Relaxed surfaces of Mo2NAu (R-3m)

Miller indices refer to the conventional cell with roughly a = 2.9 Å, c = 44.5 Å. A slab's termination, or an adsorbate's site, needn't be the most stable one. Unless it was free, the lattice is the bulk crystal's, which may come from another functional.

A (0001) slab (2 Au, 4 Mo and 2 N atoms), relaxed in r2SCAN:
8
Lattice="2.8508 0 0 -1.4254 2.4688 0 0 0 27.2532" pbc="T T F"
Au 0 0 7.294
Mo 0 1.646 9.685
N 1.425 0.823 11.068
Mo 0 1.646 12.479
Mo 1.425 0.823 14.775
N 0 1.646 16.185
Mo 1.425 0.823 17.568
Au 0 0 19.959
